Relaxed structures from a DFT study of the etch step *AlF2 + *F → AlF3(g) (the Al is an adatom, and takes F from the terrace) on RuAl(110) with 4.0 F per nm² on its terrace

They can include metastable forms and reference structures, such as a clean host or a free molecule. Learned potentials proposed many of the starting structures, and made any amorphous part.

A slab (Al33F6Ru32), relaxed in r2SCAN+rVV10 with the first 32 atoms held:
71
Lattice="11.9071 0 0 -5.9535 8.4196 0 0 0 22.5" pbc="T T F"
Al 1.488 0 6
Al 4.465 0 6
Al 7.442 0 6
Al 10.419 0 6
Ru 0 2.105 6
Ru 2.977 2.105 6
Ru 5.954 2.105 6
Ru 8.93 2.105 6
Al -1.488 4.21 6
Al 1.488 4.21 6
Al 4.465 4.21 6
Al 7.442 4.21 6
Ru -2.977 6.315 6
Ru 0 6.315 6
Ru 2.977 6.315 6
Ru 5.954 6.315 6
Ru 0 0 8.105
Ru 2.977 0 8.105
Ru 5.954 0 8.105
Ru 8.93 0 8.105
Al -1.488 2.105 8.105
Al 1.488 2.105 8.105
Al 4.465 2.105 8.105
Al 7.442 2.105 8.105
Ru -2.977 4.21 8.105
Ru 0 4.21 8.105
Ru 2.977 4.21 8.105
Ru 5.954 4.21 8.105
Al -4.465 6.315 8.105
Al -1.488 6.315 8.105
Al 1.488 6.315 8.105
Al 4.465 6.315 8.105
Al 7.361 0.048 10.116
Al 10.508 0.066 10.141
Al 7.454 4.231 10.13
Al -1.54 4.258 10.111
Al 1.522 4.257 10.132
Al 1.489 0.018 10.183
Al 4.463 0.014 10.177
Ru 2.964 2.109 10.184
Ru 5.968 2.116 10.248
Ru 0.008 2.175 10.232
Al 4.472 4.212 10.178
Ru -2.985 6.338 10.235
Ru 5.923 6.324 10.231
Ru 8.928 2.092 10.276
Ru 0 6.312 10.26
Ru 3 6.399 10.311
Ru -0.085 3.938 12.128
Ru 2.925 8.053 12.069
Al 4.451 2.139 12.225
Ru 8.914 4.154 12.199
Ru -0.002 8.394 12.227
Ru 3.003 0.055 12.252
Ru 2.99 4.224 12.251
Ru 6.04 4.219 12.253
Al -4.419 6.324 12.322
Ru -5.905 8.409 12.272
Al 10.318 1.856 12.398
Al 7.473 2.03 12.447
Al 1.594 2.08 12.366
Al -1.48 6.238 12.356
Al 1.308 6.068 12.487
Al 4.633 6.309 12.682
F -2.83 6.508 13.63
F 9.014 2.239 13.662
F -0.118 6.491 13.697
F 6.571 1.401 13.829
Al 4.415 4.217 14.291
F 4.557 5.986 14.563
F 4.5 3.451 15.742

A slab (Al33F6Ru32, net moment 0.2 μB), relaxed in r2SCAN+rVV10 with the first 32 atoms held:
71
Lattice="11.9071 0 0 -5.9535 8.4196 0 0 0 22.5" pbc="T T F"
Al 1.488 0 6
Al 4.465 0 6
Al 7.442 0 6
Al 10.419 0 6
Ru 0 2.105 6
Ru 2.977 2.105 6
Ru 5.954 2.105 6
Ru 8.93 2.105 6
Al -1.488 4.21 6
Al 1.488 4.21 6
Al 4.465 4.21 6
Al 7.442 4.21 6
Ru -2.977 6.315 6
Ru 0 6.315 6
Ru 2.977 6.315 6
Ru 5.954 6.315 6
Ru 0 0 8.105
Ru 2.977 0 8.105
Ru 5.954 0 8.105
Ru 8.93 0 8.105
Al -1.488 2.105 8.105
Al 1.488 2.105 8.105
Al 4.465 2.105 8.105
Al 7.442 2.105 8.105
Ru -2.977 4.21 8.105
Ru 0 4.21 8.105
Ru 2.977 4.21 8.105
Ru 5.954 4.21 8.105
Al -4.465 6.315 8.105
Al -1.488 6.315 8.105
Al 1.488 6.315 8.105
Al 4.465 6.315 8.105
Al 7.362 0.037 10.121
Al 10.49 0.052 10.14
Al 7.449 4.229 10.137
Al -1.555 4.259 10.106
Al 1.536 4.256 10.121
Al 1.499 0.014 10.177
Al 4.466 0.012 10.171
Ru 2.964 2.108 10.187
Ru 5.969 2.108 10.245
Al 4.482 4.206 10.178
Ru -2.987 6.339 10.236
Ru 5.922 6.328 10.232
Ru 8.928 2.087 10.285
Ru 0.006 2.172 10.268
Ru 0 6.299 10.269
Ru 3.001 6.387 10.306
Ru -0.073 3.912 12.106
Ru 2.915 8.069 12.088
Ru 3.015 0.05 12.249
Al 4.456 2.148 12.227
Ru 2.992 4.235 12.248
Ru 8.916 4.16 12.202
Ru -0.009 8.391 12.232
Ru 0.052 0.013 12.258
Ru 6.034 4.229 12.264
Al -4.424 6.326 12.319
Al 10.299 1.858 12.424
Al 1.631 2.078 12.395
Al 7.451 2.056 12.449
Al -1.482 6.228 12.36
Al 1.316 6.073 12.483
Al 4.63 6.323 12.665
F -2.826 6.518 13.633
F 9.017 2.279 13.68
F -0.118 6.469 13.693
F 6.612 1.358 13.836
Al 4.402 4.246 14.297
F 4.562 6.015 14.554
F 4.478 3.492 15.755

A slab (Al33F6Ru32), relaxed in r2SCAN+rVV10 with the first 32 atoms held:
71
Lattice="11.9071 0 0 -5.9535 8.4196 0 0 0 22.5" pbc="T T F"
Al 1.488 0 6
Al 4.465 0 6
Al 7.442 0 6
Al 10.419 0 6
Ru 0 2.105 6
Ru 2.977 2.105 6
Ru 5.954 2.105 6
Ru 8.93 2.105 6
Al -1.488 4.21 6
Al 1.488 4.21 6
Al 4.465 4.21 6
Al 7.442 4.21 6
Ru -2.977 6.315 6
Ru 0 6.315 6
Ru 2.977 6.315 6
Ru 5.954 6.315 6
Ru 0 0 8.105
Ru 2.977 0 8.105
Ru 5.954 0 8.105
Ru 8.93 0 8.105
Al -1.488 2.105 8.105
Al 1.488 2.105 8.105
Al 4.465 2.105 8.105
Al 7.442 2.105 8.105
Ru -2.977 4.21 8.105
Ru 0 4.21 8.105
Ru 2.977 4.21 8.105
Ru 5.954 4.21 8.105
Al -4.465 6.315 8.105
Al -1.488 6.315 8.105
Al 1.488 6.315 8.105
Al 4.465 6.315 8.105
Al -1.496 4.218 10.144
Al 1.487 4.207 10.13
Al 7.474 4.211 10.122
Al 1.475 0.016 10.17
Al 4.472 0.007 10.159
Al 7.424 0.002 10.156
Al 10.441 0.001 10.176
Ru -0.01 2.11 10.193
Ru 2.988 2.102 10.225
Al 4.443 4.212 10.185
Ru -2.983 6.335 10.242
Ru -0.009 6.31 10.233
Ru 2.972 6.333 10.201
Ru 5.955 6.319 10.188
Ru 5.96 2.107 10.327
Ru 8.933 2.091 10.266
Ru 2.977 0.034 12.217
Ru 5.956 0.017 12.218
Ru 0.002 4.07 12.196
Ru -2.964 4.195 12.195
Ru 6.02 4.271 12.224
Ru 2.963 8.227 12.19
Al 10.414 1.976 12.348
Al 1.487 2.055 12.264
Ru 2.889 4.279 12.268
Al -4.432 6.312 12.342
Al -1.454 6.277 12.346
Al 4.507 6.273 12.301
Ru -5.926 8.379 12.278
Al 4.415 2.148 12.399
Al 1.384 6.264 12.364
Al 7.518 2.119 12.463
F -2.841 6.483 13.611
F 9.108 2.314 13.653
F -0.107 6.438 13.659
F 6.712 1.346 13.819
Al 4.537 4.138 14.223
F 4.34 2.362 14.308
F 4.53 4.77 15.74

A slab (Al33F6Ru32), relaxed in r2SCAN+rVV10 with the first 32 atoms held:
71
Lattice="11.9071 0 0 -5.9535 8.4196 0 0 0 22.5" pbc="T T F"
Al 1.488 0 6
Al 4.465 0 6
Al 7.442 0 6
Al 10.419 0 6
Ru 0 2.105 6
Ru 2.977 2.105 6
Ru 5.954 2.105 6
Ru 8.93 2.105 6
Al -1.488 4.21 6
Al 1.488 4.21 6
Al 4.465 4.21 6
Al 7.442 4.21 6
Ru -2.977 6.315 6
Ru 0 6.315 6
Ru 2.977 6.315 6
Ru 5.954 6.315 6
Ru 0 0 8.105
Ru 2.977 0 8.105
Ru 5.954 0 8.105
Ru 8.93 0 8.105
Al -1.488 2.105 8.105
Al 1.488 2.105 8.105
Al 4.465 2.105 8.105
Al 7.442 2.105 8.105
Ru -2.977 4.21 8.105
Ru 0 4.21 8.105
Ru 2.977 4.21 8.105
Ru 5.954 4.21 8.105
Al -4.465 6.315 8.105
Al -1.488 6.315 8.105
Al 1.488 6.315 8.105
Al 4.465 6.315 8.105
Al 1.553 0.052 10.094
Al 10.338 0.058 10.136
Al -1.428 4.263 10.137
Al 7.412 4.269 10.115
Al 4.481 0.025 10.168
Al 7.438 0.019 10.209
Ru -0.011 2.097 10.227
Ru 2.981 2.111 10.182
Ru 5.973 2.108 10.189
Ru 8.919 2.175 10.226
Al 1.485 4.227 10.164
Al 4.44 4.207 10.193
Ru -2.978 6.323 10.286
Ru -0.003 6.333 10.275
Ru 3.007 6.316 10.251
Ru 5.934 6.393 10.29
Ru 8.963 3.89 12.117
Ru 6.01 8.117 12.068
Ru 2.961 0.021 12.203
Al 4.447 2.113 12.238
Ru 0.023 4.152 12.238
Ru 5.966 4.18 12.232
Ru 5.852 0.013 12.294
Ru 8.983 0.072 12.289
Al 1.47 1.964 12.296
Ru 2.913 4.065 12.305
Al 1.526 6.471 12.277
Al -1.313 1.945 12.408
Al 7.304 2.004 12.383
Al -1.569 6.131 12.475
Al 7.546 6.071 12.476
Al 4.355 6.26 12.544
F 1.443 5.332 13.636
F 0.07 2.235 13.665
F -3.086 6.463 13.724
F -0.624 6.901 13.771
Al 4.628 4.229 14.28
F 4.231 5.978 14.436
F 4.595 3.556 15.778

A slab (Al33F6Ru32, net moment 2 μB), relaxed in r2SCAN+rVV10 with the first 32 atoms held:
71
Lattice="11.9071 0 0 -5.9535 8.4196 0 0 0 22.5" pbc="T T F"
Al 1.488 0 6
Al 4.465 0 6
Al 7.442 0 6
Al 10.419 0 6
Ru 0 2.105 6
Ru 2.977 2.105 6
Ru 5.954 2.105 6
Ru 8.93 2.105 6
Al -1.488 4.21 6
Al 1.488 4.21 6
Al 4.465 4.21 6
Al 7.442 4.21 6
Ru -2.977 6.315 6
Ru 0 6.315 6
Ru 2.977 6.315 6
Ru 5.954 6.315 6
Ru 0 0 8.105
Ru 2.977 0 8.105
Ru 5.954 0 8.105
Ru 8.93 0 8.105
Al -1.488 2.105 8.105
Al 1.488 2.105 8.105
Al 4.465 2.105 8.105
Al 7.442 2.105 8.105
Ru -2.977 4.21 8.105
Ru 0 4.21 8.105
Ru 2.977 4.21 8.105
Ru 5.954 4.21 8.105
Al -4.465 6.315 8.105
Al -1.488 6.315 8.105
Al 1.488 6.315 8.105
Al 4.465 6.315 8.105
Al 1.557 0.049 10.093
Al 10.35 0.047 10.13
Al -1.417 4.263 10.135
Al 7.408 4.268 10.109
Al 4.479 0.024 10.166
Al 7.426 0.015 10.202
Ru -0.009 2.09 10.235
Ru 2.982 2.11 10.182
Ru 5.972 2.108 10.191
Al 1.487 4.225 10.165
Al 4.432 4.204 10.191
Ru 8.921 2.17 10.26
Ru -2.978 6.319 10.295
Ru -0.003 6.333 10.275
Ru 3.007 6.316 10.254
Ru 5.937 6.388 10.294
Ru 8.964 3.869 12.107
Ru 6.021 8.122 12.074
Ru 2.964 0.016 12.205
Al 4.439 2.117 12.239
Ru 0.034 4.156 12.241
Ru 5.958 4.186 12.227
Ru 5.842 0.015 12.297
Ru 8.98 0.097 12.271
Al 1.487 1.974 12.296
Ru 2.914 4.076 12.311
Al 1.525 6.482 12.273
Al -1.292 1.951 12.43
Al 7.276 2.009 12.4
Al -1.562 6.122 12.48
Al 7.543 6.065 12.477
Al 4.355 6.273 12.535
F 1.447 5.349 13.636
F 0.085 2.243 13.679
F -3.086 6.443 13.724
F -0.632 6.908 13.777
Al 4.626 4.251 14.282
F 4.231 6.001 14.429
F 4.608 3.585 15.783

A slab (Al33F6Ru32, net moment 0.4 μB), relaxed in r2SCAN+rVV10 with the first 32 atoms held:
71
Lattice="11.9071 0 0 -5.9535 8.4196 0 0 0 22.5" pbc="T T F"
Al 1.488 0 6
Al 4.465 0 6
Al 7.442 0 6
Al 10.419 0 6
Ru 0 2.105 6
Ru 2.977 2.105 6
Ru 5.954 2.105 6
Ru 8.93 2.105 6
Al -1.488 4.21 6
Al 1.488 4.21 6
Al 4.465 4.21 6
Al 7.442 4.21 6
Ru -2.977 6.315 6
Ru 0 6.315 6
Ru 2.977 6.315 6
Ru 5.954 6.315 6
Ru 0 0 8.105
Ru 2.977 0 8.105
Ru 5.954 0 8.105
Ru 8.93 0 8.105
Al -1.488 2.105 8.105
Al 1.488 2.105 8.105
Al 4.465 2.105 8.105
Al 7.442 2.105 8.105
Ru -2.977 4.21 8.105
Ru 0 4.21 8.105
Ru 2.977 4.21 8.105
Ru 5.954 4.21 8.105
Al -4.465 6.315 8.105
Al -1.488 6.315 8.105
Al 1.488 6.315 8.105
Al 4.465 6.315 8.105
Al 1.56 0.048 10.095
Al 10.357 0.043 10.126
Al -1.417 4.262 10.137
Al 7.408 4.269 10.108
Al 4.477 0.025 10.168
Al 7.421 0.014 10.2
Ru -0.01 2.091 10.237
Ru 2.982 2.111 10.181
Ru 5.973 2.11 10.194
Al 1.487 4.225 10.165
Al 4.43 4.205 10.189
Ru 8.922 2.165 10.268
Ru -2.978 6.317 10.295
Ru -0.004 6.333 10.274
Ru 3.006 6.318 10.255
Ru 5.938 6.387 10.294
Ru 8.959 3.87 12.108
Ru 6.02 8.131 12.076
Ru 2.962 0.017 12.209
Al 4.436 2.119 12.239
Ru 0.035 4.159 12.24
Ru 5.955 4.191 12.223
Ru 5.842 0.017 12.297
Ru 8.978 0.106 12.264
Al 1.49 1.978 12.296
Ru 2.915 4.08 12.313
Al 1.524 6.485 12.271
Al -1.288 1.958 12.436
Al 7.267 2.014 12.408
Al -1.563 6.122 12.48
Al 7.54 6.07 12.475
Al 4.355 6.278 12.529
F 1.448 5.355 13.638
F 0.084 2.251 13.683
F -3.089 6.442 13.724
F -0.636 6.912 13.776
Al 4.632 4.263 14.282
F 4.231 6.013 14.424
F 4.613 3.601 15.786

A slab (Al32F3Ru32, net moment 1.1 μB), relaxed in r2SCAN+rVV10 with the first 32 atoms held:
67
Lattice="11.9071 0 0 -5.9535 8.4196 0 0 0 22.5" pbc="T T F"
Al 1.488 0 6
Al 4.465 0 6
Al 7.442 0 6
Al 10.419 0 6
Ru 0 2.105 6
Ru 2.977 2.105 6
Ru 5.954 2.105 6
Ru 8.93 2.105 6
Al -1.488 4.21 6
Al 1.488 4.21 6
Al 4.465 4.21 6
Al 7.442 4.21 6
Ru -2.977 6.315 6
Ru 0 6.315 6
Ru 2.977 6.315 6
Ru 5.954 6.315 6
Ru 0 0 8.105
Ru 2.977 0 8.105
Ru 5.954 0 8.105
Ru 8.93 0 8.105
Al -1.488 2.105 8.105
Al 1.488 2.105 8.105
Al 4.465 2.105 8.105
Al 7.442 2.105 8.105
Ru -2.977 4.21 8.105
Ru 0 4.21 8.105
Ru 2.977 4.21 8.105
Ru 5.954 4.21 8.105
Al -4.465 6.315 8.105
Al -1.488 6.315 8.105
Al 1.488 6.315 8.105
Al 4.465 6.315 8.105
Al 1.55 0.044 10.117
Al 7.382 4.248 10.142
Al -1.426 4.257 10.112
Al 4.476 0.017 10.162
Al 7.43 0.017 10.194
Al 10.357 0.035 10.152
Ru 2.982 2.117 10.19
Ru 5.956 2.119 10.197
Al 1.501 4.222 10.173
Al 4.447 4.218 10.205
Ru 0.004 6.33 10.24
Ru 2.985 6.324 10.195
Ru -0.006 2.091 10.256
Ru 8.93 2.168 10.275
Ru -2.981 6.305 10.27
Ru 5.946 6.372 10.289
Ru 8.999 3.923 12.122
Ru 6.026 8.099 12.132
Ru 3.006 0.06 12.217
Ru -0.006 4.154 12.207
Ru 5.891 0.057 12.267
Al 1.492 2.016 12.323
Al 4.463 2.175 12.277
Ru 2.897 4.186 12.297
Ru 5.975 4.271 12.274
Al 1.47 6.32 12.292
Ru 2.954 8.416 12.278
Al 10.56 1.877 12.418
Al 7.319 2.054 12.354
Al -1.486 6.24 12.372
Al 4.316 6.237 12.402
Al -4.266 6.152 12.473
F -0.12 6.4 13.641
F 0.044 2.228 13.664
F -2.834 6.376 13.719

A slab (Al33F6Ru32, net moment 0.6 μB), relaxed in r2SCAN+rVV10 with the first 32 atoms held:
71
Lattice="11.9071 0 0 -5.9535 8.4196 0 0 0 22.5" pbc="T T F"
Al 1.488 0 6
Al 4.465 0 6
Al 7.442 0 6
Al 10.419 0 6
Ru 0 2.105 6
Ru 2.977 2.105 6
Ru 5.954 2.105 6
Ru 8.93 2.105 6
Al -1.488 4.21 6
Al 1.488 4.21 6
Al 4.465 4.21 6
Al 7.442 4.21 6
Ru -2.977 6.315 6
Ru 0 6.315 6
Ru 2.977 6.315 6
Ru 5.954 6.315 6
Ru 0 0 8.105
Ru 2.977 0 8.105
Ru 5.954 0 8.105
Ru 8.93 0 8.105
Al -1.488 2.105 8.105
Al 1.488 2.105 8.105
Al 4.465 2.105 8.105
Al 7.442 2.105 8.105
Ru -2.977 4.21 8.105
Ru 0 4.21 8.105
Ru 2.977 4.21 8.105
Ru 5.954 4.21 8.105
Al -4.465 6.315 8.105
Al -1.488 6.315 8.105
Al 1.488 6.315 8.105
Al 4.465 6.315 8.105
Al 10.42 0.006 10.149
Al 7.465 4.216 10.122
Al 1.505 0.006 10.168
Al 4.454 0.002 10.192
Al 7.431 0.005 10.152
Ru 5.949 2.105 10.233
Ru 8.931 2.104 10.248
Al -1.497 4.219 10.152
Al 1.488 4.213 10.203
Al 4.453 4.203 10.203
Ru -2.976 6.321 10.174
Ru 0 6.317 10.178
Ru 2.979 6.313 10.204
Ru 5.954 6.325 10.175
Ru -0.002 2.106 10.284
Ru 2.976 2.11 10.292
Ru 6.027 4.185 12.249
Ru -3.002 4.291 12.226
Ru -0.108 4.307 12.228
Al -4.455 6.3 12.235
Al -1.528 6.396 12.238
Ru 2.982 8.257 12.207
Ru 5.929 8.318 12.217
Ru 2.961 4.287 12.341
Al 4.533 6.239 12.271
Al 1.419 6.277 12.27
Ru -3.04 8.387 12.271
Ru 0.053 8.41 12.252
Al 10.36 2.038 12.394
Al 4.513 2.073 12.416
Al 7.489 2.07 12.36
Al 1.419 2.247 12.427
F 8.948 2.222 13.652
F -0.292 2.414 13.664
F 2.045 1.348 13.796
F 4.565 2.112 14.312
Al 4.801 3.875 14.458
F 3.127 4.284 14.574
F 5.639 4.308 15.805

A slab (Al33F6Ru32, net moment 2.2 μB), relaxed in r2SCAN+rVV10 with the first 32 atoms held:
71
Lattice="11.9071 0 0 -5.9535 8.4196 0 0 0 22.5" pbc="T T F"
Al 1.488 0 6
Al 4.465 0 6
Al 7.442 0 6
Al 10.419 0 6
Ru 0 2.105 6
Ru 2.977 2.105 6
Ru 5.954 2.105 6
Ru 8.93 2.105 6
Al -1.488 4.21 6
Al 1.488 4.21 6
Al 4.465 4.21 6
Al 7.442 4.21 6
Ru -2.977 6.315 6
Ru 0 6.315 6
Ru 2.977 6.315 6
Ru 5.954 6.315 6
Ru 0 0 8.105
Ru 2.977 0 8.105
Ru 5.954 0 8.105
Ru 8.93 0 8.105
Al -1.488 2.105 8.105
Al 1.488 2.105 8.105
Al 4.465 2.105 8.105
Al 7.442 2.105 8.105
Ru -2.977 4.21 8.105
Ru 0 4.21 8.105
Ru 2.977 4.21 8.105
Ru 5.954 4.21 8.105
Al -4.465 6.315 8.105
Al -1.488 6.315 8.105
Al 1.488 6.315 8.105
Al 4.465 6.315 8.105
Al 1.414 0.03 10.126
Al -1.489 4.198 10.128
Al 7.469 4.162 10.124
Al -1.5 8.355 10.074
Al 1.562 8.378 10.132
Ru -0.003 2.123 10.185
Ru 8.927 2.093 10.192
Al 1.501 4.207 10.191
Al 4.429 4.212 10.184
Ru 2.984 6.304 10.193
Al 4.482 8.415 10.218
Ru 5.932 2.036 10.304
Ru 3.01 2.078 10.271
Ru -0.017 6.308 10.266
Ru 6.005 6.312 10.25
Ru -3.033 6.322 10.381
Ru 2.971 0.126 12.103
Ru 5.958 0.202 12.101
Ru -2.903 4.177 12.212
Ru -0.079 4.172 12.226
Ru 5.975 4.248 12.196
Ru 0.114 0.053 12.298
Al 10.438 2.019 12.252
Al 1.447 2.223 12.273
Al 7.547 2.193 12.347
Ru 2.937 4.303 12.343
Al 1.435 6.356 12.338
Al 4.491 6.358 12.265
Ru 2.928 8.394 12.29
Al -1.454 6.44 12.462
Al 4.433 2.215 12.616
Al 7.438 6.185 12.8
F -0.059 6.183 13.674
F -2.76 6.098 13.753
F -5.082 7.261 14.03
F 4.599 2.392 14.457
Al 4.922 4.182 14.489
F 3.247 4.613 14.585
F 5.737 4.565 15.865

A slab (Al33F6Ru32), relaxed in r2SCAN+rVV10 with the first 32 atoms held:
71
Lattice="11.9071 0 0 -5.9535 8.4196 0 0 0 22.5" pbc="T T F"
Al 1.488 0 6
Al 4.465 0 6
Al 7.442 0 6
Al 10.419 0 6
Ru 0 2.105 6
Ru 2.977 2.105 6
Ru 5.954 2.105 6
Ru 8.93 2.105 6
Al -1.488 4.21 6
Al 1.488 4.21 6
Al 4.465 4.21 6
Al 7.442 4.21 6
Ru -2.977 6.315 6
Ru 0 6.315 6
Ru 2.977 6.315 6
Ru 5.954 6.315 6
Ru 0 0 8.105
Ru 2.977 0 8.105
Ru 5.954 0 8.105
Ru 8.93 0 8.105
Al -1.488 2.105 8.105
Al 1.488 2.105 8.105
Al 4.465 2.105 8.105
Al 7.442 2.105 8.105
Ru -2.977 4.21 8.105
Ru 0 4.21 8.105
Ru 2.977 4.21 8.105
Ru 5.954 4.21 8.105
Al -4.465 6.315 8.105
Al -1.488 6.315 8.105
Al 1.488 6.315 8.105
Al 4.465 6.315 8.105
Al 1.488 0.004 10.199
Al 4.448 0.003 10.181
Al 10.436 0.002 10.18
Ru 0.005 2.107 10.224
Ru 2.971 2.107 10.224
Ru 5.966 2.111 10.241
Ru 8.918 2.111 10.241
Al -1.474 4.217 10.188
Al 1.488 4.221 10.244
Al 4.451 4.216 10.189
Al 7.442 4.227 10.159
Ru -2.978 6.317 10.174
Ru -0.003 6.309 10.186
Ru 2.98 6.309 10.186
Ru 5.955 6.317 10.173
Al 1.489 8.415 10.169
Ru -2.997 4.256 12.225
Ru 5.975 4.252 12.227
Al -1.548 6.322 12.236
Al 1.489 6.275 12.221
Al 4.527 6.318 12.236
Al 7.441 6.298 12.215
Ru -0.005 8.317 12.232
Ru 2.984 8.314 12.231
Al 4.494 2.076 12.287
Al 10.389 2.077 12.29
Al 1.488 2.281 12.27
Ru -2.978 8.391 12.308
Ru 5.953 8.391 12.308
Al 7.445 2.026 12.398
Ru -0.084 4.263 12.399
Ru 3.06 4.262 12.4
F 6.058 2.291 13.639
F 8.847 2.287 13.636
F 1.486 1.233 13.697
Al 1.487 4.681 14.518
F 0.04 3.796 14.7
F 2.934 3.796 14.7
F 1.487 6.076 15.403
